Relaxed structures: amorphous Hf51Sc25La24 oxynitride with 8% N

A learned potential made each cell by melting and quenching, and DFT then relaxed it at 0 K.

A cell of the glass, with its volume free (Hf19La9N5O59Sc10), relaxed in r2SCAN+rVV10:
102
Lattice="11.152 0 0 0 11.152 0 0 0 11.152" pbc="T T T"
Sc 0.976 4.978 0.073
O 5.878 5.466 0.2
La 6.583 1.573 0.255
O 8.752 5.228 0.323
N 5.492 8.679 0.255
O 4.547 0.574 0.379
Hf 9.525 3.292 0.368
La 0.644 0.65 0.462
Hf 4.418 6.796 0.531
O 2.682 8.139 0.54
O 2.924 5.155 0.585
Hf 3.863 9.862 0.645
Hf 9.774 6.816 1.085
O 0.078 3.508 1.459
O 8.295 2.684 1.838
La 3.243 3.086 1.754
O 0.394 6.109 1.777
La 7.555 9.247 1.755
La 6.98 4.89 2.193
O 9.915 0.005 2.258
O 2.131 0.94 2.289
O 5.515 2.911 2.26
O 4.226 6.646 2.611
O 9.712 8.245 2.623
O 3.736 9.725 2.605
O 7.047 0.141 2.681
O 9.233 5.577 2.779
O 7.169 7.13 2.86
La 2.007 7.462 2.875
Hf 10.872 4.518 3.343
Hf 8.715 1.325 3.356
O 1.638 4.915 3.605
Hf 10.379 9.786 3.788
Hf 2.721 11.025 3.854
O 10.099 2.748 4.052
N 1.172 9.539 4.111
Hf 5.499 2.754 4.257
Sc 8.813 7.036 4.275
N 3.614 3.427 4.527
O 6.418 4.561 4.474
La 5.397 7.285 4.504
O 7.248 9.012 4.64
Hf 6.099 10.836 4.589
N 4.425 0.863 4.657
O 9.425 0.072 4.828
O 7.204 1.588 4.791
O 10.301 5.592 5.045
O 4.549 9.37 5.215
Hf 2.657 5.028 5.341
O 1.965 7.042 5.273
O 9.963 8.422 5.305
O 1.843 1.023 5.367
O 7.758 6.389 6.046
La 10.844 1.435 6.057
O 4.422 5.783 6.064
Hf 3.328 2.114 6.214
Hf 0.743 8.416 6.181
O 5.391 2.758 6.485
O 1.857 3.671 6.537
Sc 6.077 4.754 6.605
N 6.487 10.843 6.59
Hf 9.241 5.026 6.663
Sc 7.585 9.116 6.699
O 0.212 10.302 6.857
O 7.94 3.51 7.019
Sc 4.448 9.883 7.101
Hf 6.83 1.537 7.314
O 10.623 3.573 7.29
O 2.409 8.994 7.54
O 3.375 0.414 7.743
O 11.125 7.421 7.76
O 8.788 1.114 7.987
O 5.867 8.788 7.99
O 0.764 1.426 8.261
O 3.319 2.944 8.356
O 8.628 9.203 8.442
Hf 1.454 10.704 8.358
Hf 1.245 3.381 8.543
O 5.773 4.725 8.554
O 9.133 5.384 8.585
Sc 9.306 2.933 8.705
O 5.781 1.248 8.986
Sc 9.567 7.329 9.14
O 1.914 5.112 9.304
O 7.471 7.041 9.299
La 1.928 7.499 9.402
Sc 9.267 10.885 9.465
Sc 4.063 4.582 9.602
Hf 3.788 1.409 9.708
O 4.002 6.667 9.718
Sc 7.239 5.183 9.818
Hf 6.828 8.804 9.753
O 0.039 10.237 9.786
O 10.85 3.739 9.958
O 7.905 3.224 10.118
O 2.665 10.669 10.177
O 2.02 2.308 10.606
O 11.009 6.732 10.551
O 7.59 10.574 10.61
O 9.737 1.434 10.659
O 4.616 3.002 10.747
O 8.758 8.187 11.125

A cell of the glass, with its volume free (Hf19La9N5O56Sc8), relaxed in r2SCAN+rVV10:
97
Lattice="10.9402 0 0 0 10.9402 0 0 0 10.9402" pbc="T T T"
La 7.807 1.433 0.176
Hf 4.684 3.314 0.231
O 3.739 7.668 0.233
Sc 10.007 8.553 0.171
La 10.114 4.104 0.434
O 2.078 10.609 0.384
O 10.268 10.477 0.646
O 0.847 1.989 1.165
La 6.771 5.794 1.211
Hf 2.218 6.529 1.209
O 6.337 3.329 1.432
O 1.023 4.875 1.714
O 3.652 4.915 1.749
O 8.629 8.011 1.668
O 3.976 2.094 1.825
O 9.16 2.564 1.756
Hf 2.205 3.211 1.892
N 5.917 9.443 1.879
Sc 0.727 0.118 1.972
O 0.562 7.501 2.076
O 8.795 5.259 2.494
O 7.374 0.966 2.57
Hf 9.748 6.996 2.939
O 3.007 7.242 2.971
Hf 5.594 2.206 3.121
O 1.94 9.965 3.24
La 7.801 9.698 3.307
O 6.261 5.702 3.495
Hf 8.962 1.936 3.599
La 4.336 9.496 3.57
O 10.492 0.638 3.677
O 1.653 2.942 3.835
Sc 4.209 5.435 3.833
O 10.171 8.831 3.88
Hf 1.385 8.239 3.958
O 4.483 3.491 4.178
O 7.172 2.88 4.34
O 5.09 0.756 4.416
Hf 7.85 4.775 4.376
O 0.143 6.345 4.57
O 9.696 3.685 4.718
O 8.555 6.829 4.729
Hf 0.79 4.344 4.924
O 6.229 8.864 4.871
O 2.532 5.35 5.026
O 8.403 0.502 5.095
O 2.894 8.324 5.378
Hf 10.318 10.592 5.585
La 3.058 1.88 5.695
O 4.905 6.473 5.682
Hf 6.754 7.223 5.87
O 0.531 8.877 5.895
O 1.247 0.371 6.005
Sc 6.669 1.217 6.097
O 7.317 5.188 6.245
Hf 10.165 7.346 6.16
O 8.938 8.958 6.304
Hf 3.097 6.558 6.628
O 1.052 3.621 6.723
Sc 2.147 9.658 6.872
O 3.937 10.624 6.885
O 4.997 2.15 6.98
O 7.604 2.506 7.216
O 1.061 6.79 7.264
O 6.635 10.735 7.534
O 9.805 0.162 7.576
La 9.458 3.548 7.735
O 9.606 6.153 7.667
N 6.836 7.92 7.782
Hf 5.135 9.208 7.776
La 5.984 4.066 7.932
N 3.636 5.007 7.923
Hf 8.378 9.792 8.109
N 3.532 7.955 8.191
O 2.589 1.926 8.352
Sc 4.409 1.029 8.567
Hf 2.166 3.898 8.729
O 1.558 9.979 8.724
Sc 8.158 6.667 9.099
O 9.614 8.414 9.084
O 0.252 4.477 9.193
Hf 0.354 6.565 9.177
O 7.93 4.693 9.316
Sc 4.034 6.391 9.55
N 4.705 10.056 9.617
La 0.584 0.84 9.744
O 5.558 2.164 9.813
O 9.587 2.241 9.857
O 2.162 5.775 10.066
Hf 2.768 9.217 10.131
O 7.715 10.148 10.145
O 5.284 4.996 10.305
O 6.717 7.318 10.484
O 2.719 3.25 10.636
O 9.754 6.397 10.594
O 1.06 7.949 10.562
Hf 6.111 9.159 10.895

A cell of the glass, with its volume free (Hf19La9N5O59Sc10), relaxed in r2SCAN+rVV10:
102
Lattice="11.0725 0 0 0 11.0725 0 0 0 11.0725" pbc="T T T"
O 0.228 2.537 0.136
Sc 2.134 2.192 0.374
O 8.966 4.534 0.371
O 10.493 6.902 0.713
O 6.477 10.261 0.745
O 10.033 9.942 0.946
Hf 4.229 0.126 1.143
O 5.91 3.966 1.164
O 2.52 3.968 1.347
Hf 8.485 0.038 1.426
Sc 4.325 5.003 1.404
Hf 6.139 8.389 1.485
O 2.415 0.643 1.621
Hf 9.135 5.982 1.805
O 4.475 7.112 1.764
O 7.782 2.012 1.853
O 7.928 7.647 1.862
La 9.982 2.978 2.212
O 5.317 1.233 2.422
La 0.725 10.359 2.541
O 4.348 9.717 2.607
N 0.171 5.082 2.739
O 1.78 8.206 2.838
O 9.938 0.738 2.864
Hf 6.436 3.098 3.039
O 7.85 4.639 2.959
O 4.436 3.907 3.232
Hf 1.896 4.155 3.261
N 7.811 10.456 3.273
O 1.124 2.333 3.503
Hf 3.611 7.81 3.51
O 6.217 8.64 3.693
O 2.714 5.958 3.812
O 9.428 6.608 3.805
Hf 5.877 10.81 3.775
Hf 0.462 6.976 3.873
O 10.54 8.86 3.966
Hf 8.488 8.54 4.078
O 5.164 6.524 4.423
O 6.767 1.471 4.494
O 9.047 2.93 4.598
Hf 8.793 0.794 4.678
Sc 8.139 5.237 4.943
Hf 4.421 4.831 5.036
O 1.776 10.713 4.994
O 6.271 4.041 5.203
O 2.645 3.678 5.343
O 3.805 1.135 5.439
Hf 1.686 1.677 5.351
N 3.662 8.383 5.525
N 7.727 7.291 5.624
Hf 5.768 8.075 5.636
O 8.768 9.918 5.633
O 10.746 1.126 5.668
N 0.904 7.032 5.831
O 5.572 10.219 5.76
Hf 3.455 10.361 6.192
La 10.998 9.708 6.339
Sc 9.765 2.953 6.519
O 8.301 1.352 6.705
La 5.957 1.925 6.686
O 9.076 4.908 6.715
O 0.464 3.903 6.788
O 3.895 5.669 6.862
Hf 2.586 7.355 7.066
Sc 10.884 5.871 7.271
O 1.845 1.785 7.415
O 1.971 9.342 7.415
Hf 2.377 4.04 7.493
Hf 8.175 7.785 7.603
O 6.065 7.952 7.642
O 4.245 3.151 7.816
O 10.166 7.86 7.782
O 3.946 10.888 8.131
O 1.737 5.837 8.235
Hf 8.641 0.542 8.599
O 9.585 2.564 8.644
O 10.59 10.985 8.594
O 6.546 0.866 8.726
O 8.15 9.557 8.692
O 3.674 7.956 8.825
Sc 3.414 1.634 8.869
La 5.501 5.844 8.959
O 7.88 6.437 8.996
O 6.822 3.941 9.119
Sc 0.365 1.79 9.156
O 10.489 5.51 9.234
La 5.777 9.695 9.248
Sc 2.376 9.832 9.342
Sc 8.767 4.582 9.397
O 2.042 3.283 9.452
O 1.89 0.633 9.932
La 10.253 8.502 10.212
O 1.538 8.323 10.433
O 8.497 0.836 10.594
La 6.61 2.353 10.734
La 1.019 5.275 10.74
O 3.659 5.686 10.655
O 5.775 7.706 10.702
O 4.24 1.642 10.791
Sc 3.519 7.68 10.817
O 3.877 9.749 10.829

A cell of the glass, with its volume free (Hf19La9N5O59Sc10), relaxed in r2SCAN+rVV10:
102
Lattice="11.1151 0 0 0 11.1151 0 0 0 11.1151" pbc="T T T"
O 10.381 2.514 0.085
Sc 1.179 5.762 0.155
Sc 6.129 7.811 0.247
O 10.609 7.048 0.341
N 8.393 4.344 0.437
Sc 6.679 3.293 0.494
O 2.98 6.307 0.745
Sc 1.118 2.718 0.926
La 1.658 10.301 0.905
O 4.288 9.023 1
O 6.778 1.346 1.225
O 7.79 7.012 1.218
O 6.946 9.506 1.34
Hf 5.277 10.779 1.369
O 0.423 4.572 1.588
O 3.514 0.485 1.692
Hf 4.167 4.702 1.742
Sc 9.735 3.784 1.77
O 5.367 6.676 1.817
O 2.988 3.103 1.916
Hf 3.536 7.602 2.225
O 0.68 1.041 2.264
N 6.051 4.098 2.352
O 9.513 9.997 2.467
O 1.753 8.533 2.648
Hf 7.177 5.865 2.729
La 10.352 7.483 2.965
O 9.415 2.386 3.22
O 9.115 5.199 3.175
O 3.225 5.767 3.294
O 5.833 10.757 3.347
Hf 7.652 9.616 3.391
Hf 10.219 0.544 3.527
La 6.819 2.046 3.515
O 8.197 7.755 3.655
La 2.467 1.692 3.857
O 4.06 8.469 4.06
O 8.298 0.221 4.385
O 6.207 6.149 4.566
O 0.875 6.759 4.563
O 0.783 3.622 4.722
O 0.048 9.242 4.719
O 4.801 1.542 4.754
Hf 2.011 8.457 4.835
Sc 9.666 3.944 4.865
O 0.389 0.84 4.962
O 7.604 3.557 5.007
Hf 2.121 5.189 4.991
O 2.931 10.562 5.063
O 6.428 9.103 5.219
Hf 4.96 10.591 5.223
O 3.646 3.932 5.398
Hf 5.107 7.522 5.614
O 3.167 6.921 5.93
Hf 7.159 5.157 6.072
N 9.129 5.583 6.242
O 9.69 2.595 6.389
O 2.589 1.737 6.472
Sc 0.486 2.236 6.513
Hf 4.491 2.607 6.56
Hf 10.762 9.6 6.657
O 8.85 9.977 6.656
O 1.715 8.989 6.83
O 1.208 5.031 6.897
O 4.512 9.263 6.934
O 5.48 0.638 6.974
La 8.123 1.003 7.073
Hf 2.352 10.95 7.124
O 6.005 3.891 7.203
O 6.137 6.635 7.16
N 0.417 0.174 7.62
Hf 10.598 5.947 7.612
N 10.383 7.979 7.949
La 7.818 8.263 7.897
O 0.652 2.862 8.483
O 3.829 3.066 8.472
Hf 2.117 4.323 8.647
La 3.04 7.752 8.638
O 3.788 5.619 8.71
Hf 5.258 10.36 8.697
O 7.26 10.454 8.696
O 3.317 11.029 8.836
Hf 5.593 4.774 9.081
O 9.534 5.227 9.131
O 9.124 1.372 9.169
O 1.101 6.068 9.231
Sc 0.03 1.124 9.484
O 5.256 8.551 9.519
O 6.966 3.231 9.559
Sc 9.055 3.362 9.803
O 6.682 6.237 9.94
Hf 10.74 8.443 9.967
O 8.615 8.422 10.109
O 1.61 8.658 10.264
O 5.4 0.174 10.504
La 3.75 1.907 10.497
O 10.612 10.379 10.549
O 2.008 3.932 10.602
O 1.64 1.174 10.755
Sc 8.632 6.234 10.761
La 8.286 10.834 10.826
O 4.87 4.113 10.944

A cell of the glass, with its volume free (Hf19La8N5O56Sc9), relaxed in r2SCAN+rVV10:
97
Lattice="10.8374 0 0 0 10.8374 0 0 0 10.8374" pbc="T T T"
O 2.829 0.296 0.021
Sc 10.472 6.395 0.023
O 0.651 4.437 0.179
Hf 5.932 9.315 0.286
Hf 10.452 2.598 0.612
Hf 9.524 9.897 0.603
O 2.896 2.96 0.706
Hf 4.89 3.838 0.728
N 6.478 5.105 1.022
La 2.401 8.782 1.101
O 1.342 6.581 1.238
O 8.68 3.383 1.281
O 7.63 10.198 1.324
O 9.971 0.867 1.439
O 9.403 6.275 1.628
O 4.688 10.339 1.572
Hf 3.443 1.146 1.705
O 5.308 2.146 1.729
O 6.365 8.075 1.839
Hf 1.917 4.68 1.912
O 10.225 8.937 2.213
O 0.679 3.071 2.372
N 3.986 4.715 2.397
La 7.597 1.456 2.538
Sc 8.122 4.93 2.458
Hf 5.404 6.437 2.513
O 3.868 7.782 2.683
O 2.163 10.657 2.71
Sc 10.683 6.722 3.139
O 1.326 8.177 3.46
O 7.108 6.311 3.593
La 7.989 8.644 3.557
O 6.872 3.493 3.676
O 1.374 5.343 3.709
Hf 0.457 10.017 3.744
O 3.844 1.712 3.86
O 9.555 4.715 3.879
La 4.68 9.949 3.93
Hf 4.785 3.601 4.054
Sc 2.734 7.031 4.179
O 9.322 10.587 4.173
Sc 0.027 3.314 4.341
O 6.542 0.757 4.515
O 4.682 5.958 4.534
O 0.644 1.218 4.68
N 9.559 7.357 4.696
O 6.22 8.747 5.195
N 3.505 8.587 5.338
O 3.318 3.751 5.409
O 9.134 2.552 5.544
La 7.917 5.307 5.546
O 0.572 9.475 5.741
Sc 9.887 0.602 5.923
La 2.528 1.612 5.967
Hf 7.133 1.974 5.979
O 5.897 3.743 5.963
Sc 5.054 7.202 6.043
O 0.892 3.538 6.21
O 1.691 6.711 6.154
Hf 10.521 7.492 6.402
Hf 2.373 4.914 6.76
Hf 2.483 8.848 7.037
O 6.785 6.92 7.062
N 8.113 0.519 7.161
O 9.541 5.86 7.174
O 5.727 1.666 7.49
O 4.252 5.523 7.476
O 8.96 8.502 7.451
La 6.598 9.459 7.454
O 2.813 10.712 7.613
O 0.125 0.574 7.725
O 7.632 3.347 7.849
La 10.061 3.549 7.941
Hf 5.397 3.702 7.945
O 4.22 8.089 7.887
O 3.265 3.109 8.098
O 0.792 8.374 8.112
O 1.262 5.005 8.457
Sc 8.185 6.883 8.643
Hf 10.117 9.753 8.562
Hf 7.396 1.308 8.982
O 6.433 5.307 9.038
Hf 4.931 6.742 9.241
Sc 1.735 0.499 9.276
O 6.617 7.98 9.536
O 6.134 10.684 9.603
O 0.851 2.28 9.718
Hf 2.233 3.823 9.709
O 9.129 5.353 9.7
O 8.728 10.678 9.699
O 8.928 2.499 9.884
O 6.037 2.883 9.925
O 3.859 5.054 10.149
O 9.549 8.109 10.123
Hf 7.639 4.177 10.315
O 0.467 10.082 10.263
O 4.3 7.989 10.712

A cell of the glass, with its volume free (Hf19La10N5O59Sc9), relaxed in r2SCAN+rVV10:
102
Lattice="11.1777 0 0 0 11.1777 0 0 0 11.1777" pbc="T T T"
O 5.786 6.484 0.115
O 6.718 3.485 0.333
O 10.35 5.505 0.382
Sc 3.832 6.775 0.386
Hf 0.238 7.219 0.395
La 0.907 0.61 0.509
Sc 5.404 1.316 0.601
Hf 7.49 7.149 0.807
Sc 3.814 9.832 0.874
O 9.461 8.118 1.158
O 1.168 2.718 1.332
O 7.451 1.217 1.36
Sc 10.781 3.932 1.508
O 9.999 10.912 1.514
O 5.343 10.747 1.83
O 1.158 5.619 1.862
O 3.445 8.034 1.903
O 2.333 10.643 1.999
O 4.656 2.511 2.1
O 4.45 5.462 2.074
O 8.008 5.659 2.215
O 0.676 8.095 2.318
O 9.164 2.966 2.382
La 6.592 3.805 2.545
La 2.676 3.977 2.623
N 6.644 7.944 2.659
Hf 8.833 0.837 2.804
Sc 10.129 9.182 2.801
La 3.66 0.848 3.391
Sc 4.504 6.98 3.37
Sc 2.045 9.243 3.512
Hf 6.285 9.786 3.491
O 11.031 4.407 3.616
Hf 0.682 6.398 3.638
N 8.309 10.243 3.644
Hf 7.861 6.751 3.875
O 9.934 7.241 3.973
O 4.216 9.24 4.001
O 0.236 10.21 4.045
O 1.949 2.124 4.216
O 2.808 5.789 4.203
O 10.263 1.396 4.311
O 7.661 2.164 4.337
Hf 9.557 3.322 4.399
O 5.473 0.365 4.638
O 6.025 6.215 4.668
O 1.576 7.868 4.84
O 8.444 4.95 5.069
Hf 0.841 0.697 5.217
O 2.587 10.777 5.222
O 6.308 9.334 5.61
O 0.542 5.666 5.734
O 8.17 7.592 5.863
Hf 6.607 1.384 6.006
La 9.153 9.875 5.964
Hf 4.312 9.962 6.041
Hf 2.502 6.626 6.13
Sc 10.012 6.671 6.107
O 9.985 3.286 6.447
Hf 6.177 7.331 6.424
N 4.159 7.789 6.395
O 10.725 8.289 6.705
O 6.385 3.161 6.774
Hf 0.836 3.895 6.791
O 11.002 11.05 6.834
O 1.361 1.974 6.886
O 8.077 0.59 7.054
Hf 7.958 4.375 7.063
O 2.661 4.78 7.086
O 5.192 0.372 7.218
O 9.408 5.77 7.816
N 6.864 5.928 7.764
O 3.214 9.895 7.922
O 2.084 7.236 8.082
La 10.362 1.538 8.319
O 6.039 8.437 8.271
La 0.667 9.214 8.411
O 8.964 9.318 8.484
Hf 3.993 8.088 8.589
La 3.221 1.252 8.711
N 0.488 4.199 8.736
O 8.369 3.475 8.937
Hf 8.314 7.375 8.865
La 6.926 10.585 8.871
Hf 2.371 5.118 9.15
O 4.136 6.19 9.348
O 1.061 0.583 9.397
O 3.519 3.538 9.6
La 5.878 4.692 9.665
Hf 9.908 4.877 9.711
O 10.306 7.191 9.697
O 6.355 1.383 9.978
O 8.98 0.416 10.092
O 8.081 5.951 10.294
O 3.906 8.631 10.507
O 7.651 8.664 10.56
O 1.908 6.385 10.717
Hf 8.127 2.167 10.814
O 0.27 9.275 10.815
O 3.723 0.471 10.939
O 9.976 3.03 10.86
Sc 9.442 9.663 10.902
